Relaxed surfaces of Hf3Ge4TeSb (Cmcm)

Miller indices refer to the conventional cell with roughly a = 3.8 Å, b = 49.4 Å, c = 3.8 Å. A slab's termination, or an adsorbate's site, needn't be the most stable one. Unless it was free, the lattice is the bulk crystal's, which may come from another functional.

A (010) slab (8 Ge, 6 Hf, 2 Sb and 2 Te atoms), relaxed in r2SCAN with the first 10 atoms held:
18
Lattice="3.8079 0 0 0 3.8224 0 0 0 37.5427" pbc="T T F"
Hf 0.952 0 12.887
Sb 2.856 1.911 13.969
Te 0.952 0 16.042
Hf 2.856 1.911 17.215
Ge 2.856 0 19.311
Ge 0.952 1.911 19.314
Hf 0.952 0 21.469
Ge 2.856 1.911 22.152
Ge 0.952 1.911 23.933
Hf 2.856 0 24.616
Sb 0.952 0 7.489
Hf 2.856 1.911 8.584
Ge 2.856 0 10.745
Ge 0.952 1.911 10.746
Ge 0.952 0 26.779
Ge 2.856 1.911 26.773
Hf 0.952 1.911 28.86
Te 2.856 0 30.188

A (171) slab (40 Ge, 30 Hf, 10 Sb and 10 Te atoms), relaxed in r2SCAN:
90
Lattice="5.3954 0 0 1.3131 26.365 0 0 0 27.1983" pbc="T T F"
Te 4.778 2.225 7.639
Sb 2.075 10.423 7.628
Hf 2.08 1.206 7.845
Ge 2.076 25.12 8.121
Ge 4.704 25.119 8.109
Hf 4.773 10.188 8.237
Ge 6.122 21.994 8.206
Sb 2.08 4.361 8.413
Ge 0.719 7.667 8.496
Ge 3.445 7.666 8.502
Ge 4.669 20.029 8.681
Hf 3.393 22.69 8.747
Te 4.762 13.319 8.796
Ge 3.362 16.945 8.948
Hf 1.991 19.476 8.906
Ge 6.11 16.929 8.984
Hf 4.776 5.173 9.105
Hf 2.055 14.483 9.56
Hf 4.777 0.363 10.11
Hf 2.076 9.302 10.546
Te 2.079 1.462 10.571
Ge 2.048 24.293 10.642
Ge 4.744 24.296 10.636
Ge 3.423 21.052 10.867
Ge 0.716 6.854 11.045
Ge 3.444 6.854 11.047
Sb 4.773 10.383 10.953
Hf 6.08 21.785 11.105
Sb 4.78 3.288 11.195
Hf 4.736 18.439 11.159
Hf 2.081 4.375 11.532
Te 2.072 12.303 11.466
Ge 3.409 15.922 11.477
Ge 6.106 15.917 11.482
Ge 2.035 18.999 11.474
Hf 4.767 13.406 11.941
Hf 3.403 25.786 12.707
Te 4.784 0.493 13.06
Hf 4.777 8.413 13.104
Ge 2.041 23.346 13.205
Ge 4.761 23.342 13.188
Ge 6.096 20.201 13.349
Sb 2.079 9.448 13.422
Ge 0.746 5.937 13.598
Ge 3.418 5.937 13.6
Hf 2.081 17.383 13.625
Hf 3.396 20.856 13.574
Sb 2.085 2.426 13.776
Ge 4.776 18.037 13.849
Ge 3.436 14.892 13.993
Ge 6.111 14.897 14.011
Hf 4.783 3.46 14.094
Te 4.775 11.381 14.139
Hf 2.074 12.453 14.491
Hf 6.106 24.833 15.257
Hf 2.083 7.498 15.666
Ge 3.442 19.239 15.725
Ge 2.068 22.317 15.721
Ge 4.766 22.321 15.716
Te 3.405 25.935 15.732
Sb 4.78 8.585 16.003
Hf 6.136 19.799 16.04
Hf 4.792 16.454 16.093
Sb 4.786 1.49 16.245
Ge 0.72 5.019 16.152
Ge 3.448 5.019 16.153
Ge 2.055 17.186 16.331
Te 2.085 10.411 16.627
Ge 0.733 13.943 16.562
Ge 3.429 13.946 16.557
Hf 2.088 2.571 16.652
Hf 4.782 11.51 17.089
Hf 3.422 23.756 17.639
Hf 4.784 6.7 18.093
Ge 4.762 21.309 18.215
Hf 3.487 18.762 18.292
Ge 2.115 21.294 18.251
Te 6.111 24.92 18.402
Hf 2.084 15.548 18.452
Ge 6.204 18.209 18.517
Ge 0.719 4.207 18.696
Ge 3.446 4.206 18.702
Sb 2.084 7.512 18.785
Hf 4.786 1.685 18.961
Ge 4.751 16.245 18.993
Ge 0.773 13.12 19.089
Ge 3.401 13.119 19.077
Hf 2.084 10.667 19.354
Sb 2.089 1.45 19.57
Te 4.782 9.648 19.559

A (061) slab (24 Ge, 18 Hf, 6 Sb and 6 Te atoms), relaxed in r2SCAN:
54
Lattice="3.8224 0 0 1.9112 27.1379 0 0 0 24.65" pbc="T T F"
Te 3.822 6.003 7.429
Sb 3.822 15.559 7.504
Ge 3.822 24.763 7.774
Ge 3.823 2.073 7.915
Ge 3.822 11.389 7.9
Ge 3.822 20.9 8.009
Hf 1.911 4.217 8.799
Hf 1.911 13.536 8.827
Hf 3.822 8.787 8.944
Hf 1.911 26.576 8.856
Hf 3.822 18.272 9.006
Hf 1.911 23.034 9.116
Ge 1.911 1.479 9.581
Ge 1.911 10.801 9.565
Ge 1.911 20.235 9.636
Sb 1.911 7.004 10.108
Te 1.911 16.357 10.071
Ge 3.822 25.064 10.216
Te 3.822 4.376 11.039
Sb 3.822 13.667 10.981
Ge 3.822 22.679 11.068
Ge 3.822 0.615 11.45
Ge 3.822 9.949 11.489
Ge 3.822 19.305 11.556
Hf 1.911 25.002 12.189
Hf 1.911 2.533 12.303
Hf 3.822 7.223 12.32
Hf 1.911 11.9 12.33
Hf 3.822 16.59 12.347
Hf 1.911 21.26 12.461
Ge 3.822 26.956 13.094
Ge 1.911 9.174 13.161
Ge 1.911 18.508 13.2
Te 1.911 14.747 13.611
Ge 3.822 23.582 13.582
Sb 1.911 5.456 13.669
Ge 3.822 21.197 14.434
Sb 3.822 12.12 14.542
Te 3.822 2.767 14.579
Ge 1.911 26.026 15.014
Ge 3.822 8.322 15.085
Ge 3.822 17.644 15.069
Hf 1.911 23.227 15.534
Hf 1.911 0.852 15.643
Hf 1.911 10.337 15.706
Hf 3.822 5.587 15.823
Hf 1.911 19.685 15.794
Hf 3.822 14.907 15.851
Ge 3.823 25.361 16.641
Ge 1.911 17.05 16.735
Ge 1.911 7.734 16.75
Ge 3.822 21.498 16.876
Sb 1.911 3.564 17.146
Te 1.911 13.12 17.221

A (171) slab (40 Ge, 30 Hf, 10 Sb and 10 Te atoms), relaxed in r2SCAN:
90
Lattice="5.3954 0 0 1.3131 26.365 0 0 0 27.5945" pbc="T T F"
Sb 4.757 7.776 7.316
Ge 3.831 10.42 7.744
Hf 4.707 22.208 7.945
Ge 2.033 22.952 7.876
Ge 3.414 19.717 8.03
Te 2.04 16.107 8.08
Ge 6.04 19.737 8.083
Hf 2.077 8.323 8.155
Hf 4.729 17.364 8.672
Te 4.735 4.181 8.994
Sb 2.027 13.064 9.149
Hf 2.036 3.162 9.261
Ge 0.693 0.742 9.494
Ge 3.372 0.728 9.487
Ge 6.025 24.212 9.512
Hf 4.74 12.235 9.632
Sb 2.046 6.167 9.946
Hf 3.328 24.628 10.027
Ge 0.692 9.823 10.063
Ge 3.324 9.802 10.152
Hf 2.043 21.289 10.194
Hf 4.731 7.283 10.414
Te 4.739 15.168 10.513
Ge 4.774 21.918 10.506
Ge 3.378 18.804 10.572
Ge 6.081 18.795 10.582
Hf 2.038 16.323 11.03
Hf 4.744 2.344 11.532
Te 2.047 3.438 12.005
Ge 2.027 26.268 11.994
Ge 4.704 26.27 11.999
Hf 2.054 11.352 12.083
Ge 3.355 23.063 12.243
Sb 4.754 12.377 12.434
Sb 4.75 5.277 12.549
Ge 0.69 8.842 12.52
Hf 6.074 23.766 12.45
Ge 3.417 8.812 12.582
Hf 4.712 20.279 12.671
Ge 2.031 20.916 12.894
Hf 2.056 6.348 12.987
Te 2.055 14.234 13.075
Ge 3.387 17.782 13.064
Ge 6.108 17.788 13.074
Hf 4.754 15.336 13.517
Hf 2.057 1.368 14.078
Te 4.756 2.47 14.519
Ge 2.016 25.281 14.52
Ge 4.736 25.287 14.53
Hf 4.755 10.356 14.608
Ge 6.093 22.153 14.7
Hf 3.411 22.79 14.924
Ge 3.394 7.892 15.013
Sb 2.061 11.427 15.046
Ge 0.725 7.862 15.074
Hf 2.05 19.303 15.144
Sb 2.057 4.327 15.16
Ge 4.769 20.006 15.351
Hf 4.757 5.352 15.512
Te 4.764 13.266 15.59
Ge 3.42 16.799 15.596
Ge 6.096 16.801 15.601
Hf 2.067 14.36 16.063
Hf 4.773 0.381 16.564
Ge 2.043 24.274 17.013
Ge 4.746 24.265 17.023
Te 2.072 1.536 17.081
Ge 3.349 21.151 17.088
Hf 2.08 9.421 17.181
Ge 3.487 6.902 17.443
Hf 6.081 21.78 17.4
Ge 0.724 6.881 17.531
Sb 4.765 10.537 17.648
Hf 4.796 18.441 17.568
Hf 2.071 4.469 17.962
Ge 3.439 15.976 18.108
Ge 6.117 15.962 18.1
Ge 2.099 18.857 18.083
Hf 4.775 13.542 18.333
Sb 4.784 3.64 18.445
Te 2.075 12.523 18.601
Hf 3.395 25.705 18.923
Hf 4.733 8.381 19.439
Te 4.771 0.597 19.514
Ge 2.083 23.332 19.512
Hf 3.417 20.861 19.649
Ge 4.71 23.352 19.565
Ge 6.091 20.117 19.719
Ge 2.98 6.284 19.85
Sb 2.054 8.928 20.279

A (131) slab (32 Ge, 24 Hf, 8 Sb and 8 Te atoms), relaxed in r2SCAN:
72
Lattice="5.3954 0 0 1.3335 24.9467 0 0 0 25.5276" pbc="T T F"
Sb 2.061 13.78 7.384
Ge 3.418 20.339 7.69
Ge 6.098 20.406 7.655
Te 4.754 16.801 8.016
Hf 4.759 13.692 8.061
Ge 3.412 24.714 8.226
Hf 2.051 18.075 8.539
Hf 4.777 0.353 8.687
Ge 0.718 11.263 8.806
Ge 3.409 11.266 8.808
Ge 2.014 22.682 8.885
Te 4.755 5.791 8.959
Sb 2.06 8.006 9.249
Hf 2.056 4.775 9.289
Hf 4.706 22.28 9.284
Hf 4.757 8.939 9.823
Ge 3.405 2.461 9.921
Ge 0.698 2.467 9.961
Ge 3.396 19.811 10.224
Ge 6.113 19.816 10.198
Hf 2.063 13.247 10.5
Sb 4.761 14.357 10.706
Te 2.063 16.347 10.848
Ge 6.152 24.247 11.045
Hf 2.081 0.093 11.093
Hf 4.762 17.494 11.107
Ge 0.686 10.947 11.436
Ge 3.431 10.946 11.438
Hf 4.748 4.382 11.722
Hf 2.052 21.745 11.786
Te 2.051 5.544 11.918
Ge 4.718 22.386 11.959
Sb 4.753 7.455 12.228
Hf 2.055 8.598 12.276
Ge 0.71 2.076 12.637
Ge 3.386 2.08 12.63
Ge 3.425 19.366 12.898
Ge 6.1 19.37 12.89
Hf 4.755 12.848 13.252
Sb 2.058 13.991 13.3
Te 4.76 15.902 13.61
Ge 3.427 24.007 13.568
Hf 6.092 24.648 13.742
Hf 2.063 17.064 13.806
Ge 0.73 10.499 14.092
Ge 3.38 10.5 14.09
Hf 2.049 3.952 14.421
Hf 4.729 21.353 14.434
Ge 1.992 22.146 14.482
Te 4.747 5.099 14.68
Sb 2.05 7.089 14.821
Hf 4.748 8.199 15.028
Ge 0.698 1.63 15.33
Ge 3.415 1.635 15.304
Ge 3.406 18.985 15.607
Ge 6.112 18.979 15.567
Hf 2.054 12.507 15.705
Hf 4.754 16.671 16.239
Hf 3.438 24.112 16.243
Sb 4.75 13.44 16.278
Te 2.056 15.655 16.569
Ge 6.13 23.711 16.642
Ge 0.697 10.183 16.722
Ge 3.402 10.18 16.72
Hf 2.034 21.093 16.841
Hf 4.759 3.372 16.989
Ge 4.732 21.679 17.302
Te 2.057 4.645 17.512
Hf 2.052 7.754 17.467
Ge 3.392 1.107 17.838
Ge 0.713 1.04 17.872
Sb 4.749 7.666 18.144

A (170) slab (32 Ge, 24 Hf, 8 Sb and 8 Te atoms), relaxed in r2SCAN:
72
Lattice="3.8079 0 0 0 28.0168 0 0 0 28.4653" pbc="T T F"
Te 0.952 21.797 7.371
Ge 0.952 25.78 7.693
Sb 0.952 12.238 8.077
Ge 0.952 16.444 8.236
Ge 0.952 3.328 8.64
Hf 0.952 0.356 8.664
Hf 2.856 23.665 8.658
Ge 0.952 7.019 8.989
Hf 0.952 19.127 9.092
Hf 2.856 14.375 9.268
Ge 2.856 26.435 9.338
Ge 2.856 2.047 9.693
Hf 0.952 9.689 9.81
Ge 2.856 17.165 9.858
Sb 2.856 20.993 10.136
Hf 2.856 4.995 10.151
Ge 2.856 7.776 10.6
Te 2.856 11.664 10.723
Te 0.952 23.653 10.897
Ge 0.952 27.429 11.181
Sb 0.952 14.396 11.43
Hf 0.952 2.249 11.73
Ge 0.952 18.147 11.704
Ge 0.952 5.389 12.074
Hf 2.856 25.567 12.12
Ge 0.952 8.764 12.412
Hf 0.952 20.917 12.384
Hf 2.856 16.245 12.68
Ge 2.856 0.326 12.768
Ge 2.856 3.829 12.983
Hf 0.952 11.541 13.013
Ge 2.856 19.018 13.361
Hf 2.856 6.867 13.475
Sb 2.856 22.789 13.579
Ge 2.856 9.684 14.012
Te 2.856 13.501 14.104
Te 0.952 25.467 14.361
Ge 0.952 1.268 14.453
Sb 0.952 16.179 14.886
Hf 0.952 4.084 14.991
Ge 0.952 19.95 15.104
Ge 0.952 7.122 15.482
Hf 2.856 27.427 15.452
Ge 0.952 10.625 15.697
Hf 0.952 22.723 15.786
Ge 2.856 2.188 16.053
Hf 2.856 18.051 16.081
Hf 0.952 13.401 16.346
Ge 2.856 5.562 16.391
Hf 2.856 8.702 16.735
Ge 2.856 20.821 16.761
Sb 2.856 24.572 17.035
Ge 2.856 11.539 17.284
Te 2.856 15.315 17.568
Te 0.952 27.304 17.742
Ge 0.952 3.175 17.865
Hf 0.952 5.956 18.314
Sb 0.952 17.975 18.329
Ge 0.952 21.803 18.607
Hf 2.856 1.262 18.655
Ge 0.952 8.904 18.772
Ge 0.952 12.533 19.127
Hf 0.952 24.594 19.197
Hf 2.856 19.841 19.374
Ge 2.856 3.932 19.477
Ge 2.856 7.623 19.825
Hf 2.856 10.595 19.801
Hf 0.952 15.303 19.808
Ge 2.856 22.524 20.229
Sb 2.856 26.73 20.388
Ge 2.856 13.188 20.772
Te 2.856 17.172 21.094

A (150) slab (24 Ge, 18 Hf, 6 Sb and 6 Te atoms), relaxed in r2SCAN with the first 21 atoms held:
54
Lattice="3.8079 0 0 0 26.4061 0 0 0 25.7327" pbc="T T F"
Ge 2.856 2.628 11.106
Sb 0.952 13.3 11.063
Ge 0.952 7.629 11.215
Te 0.952 22.647 11.535
Ge 0.952 17.006 11.675
Hf 2.856 5.616 11.996
Ge 0.952 26.389 12.133
Hf 0.952 10.274 12.238
Hf 2.856 15.001 12.453
Hf 0.952 19.705 12.677
Hf 2.856 24.432 12.892
Ge 2.856 8.317 12.998
Hf 0.952 2.683 13.135
Ge 2.856 17.699 13.456
Te 2.856 12.059 13.595
Ge 2.856 0.671 13.916
Ge 0.952 5.672 14.025
Sb 2.856 21.405 14.067
Sb 0.952 14.683 14.627
Ge 2.856 4.011 14.669
Ge 0.952 9.012 14.778
Sb 0.952 11.636 7.421
Ge 0.952 6.28 7.632
Te 0.952 21.193 7.848
Ge 0.952 15.753 8.055
Ge 0.952 25.136 8.511
Hf 2.856 4.317 8.616
Hf 0.952 8.888 8.746
Hf 2.856 13.564 8.896
Hf 0.952 18.306 9.215
Ge 2.856 6.913 9.331
Hf 2.856 22.911 9.298
Hf 0.952 1.266 9.671
Ge 2.856 16.255 9.761
Te 2.856 10.7 9.985
Ge 2.856 25.614 10.216
Ge 0.952 4.286 10.497
Sb 2.856 20.041 10.469
Te 0.952 23.988 15.135
Ge 0.952 18.444 15.363
Hf 2.856 6.987 15.523
Ge 0.952 1.386 15.85
Hf 0.952 11.762 15.793
Hf 2.856 16.392 15.904
Hf 0.952 21.126 16.232
Hf 2.856 25.79 16.353
Ge 2.856 9.653 16.482
Hf 0.952 4.063 16.619
Ge 2.856 18.939 17.071
Te 2.856 13.5 17.238
Ge 2.856 1.899 17.545
Sb 2.856 23.041 17.694
Ge 0.952 7.062 17.751
Ge 2.856 5.516 18.095

A (041) slab (24 Ge, 18 Hf, 6 Sb and 6 Te atoms), relaxed in r2SCAN:
54
Lattice="3.8224 0 0 1.9112 25.7675 0 0 0 26.2983" pbc="T T F"
Ge 3.823 19.012 7.563
Sb 3.823 13.726 7.66
Hf 1.911 21.099 8.404
Ge 3.822 9.664 8.542
Te 3.822 4.287 8.674
Ge 3.822 23.109 8.692
Hf 3.823 16.515 8.853
Hf 1.911 11.888 9.226
Ge 1.911 18.495 9.275
Ge 3.823 0.483 9.657
Hf 3.822 7.208 9.875
Hf 1.911 2.66 10.241
Te 1.911 14.789 10.177
Ge 1.911 9.276 10.271
Ge 3.822 21.166 10.291
Hf 1.911 23.633 10.738
Sb 1.911 5.583 11.238
Ge 3.822 17.917 11.255
Ge 1.911 0.011 11.356
Sb 3.822 12.276 11.357
Hf 1.911 19.992 11.879
Ge 3.822 8.665 12.271
Te 3.822 3.096 12.441
Hf 3.823 15.352 12.393
Ge 3.822 22.418 12.451
Hf 1.911 10.695 12.893
Ge 1.911 17.362 13.017
Ge 1.911 25.169 13.281
Hf 3.822 6.069 13.405
Ge 3.822 20.113 13.848
Hf 1.911 1.412 13.905
Te 1.911 13.668 13.857
Ge 1.911 8.099 14.027
Hf 1.911 22.54 14.419
Sb 1.911 4.488 14.941
Ge 3.822 16.753 14.943
Ge 3.822 24.615 15.044
Sb 3.822 11.181 15.06
Hf 1.911 18.898 15.56
Ge 3.823 7.488 16.027
Ge 3.822 21.365 16.007
Te 3.822 1.975 16.121
Hf 3.823 14.103 16.058
Hf 1.911 9.556 16.424
Ge 1.911 16.281 16.642
Ge 1.911 24.036 17.023
Hf 3.822 4.875 17.072
Hf 1.911 0.249 17.445
Te 1.911 12.477 17.624
Ge 3.822 19.422 17.606
Ge 1.912 7.099 17.757
Hf 1.911 21.432 17.894
Sb 1.911 3.037 18.639
Ge 3.822 23.519 18.735
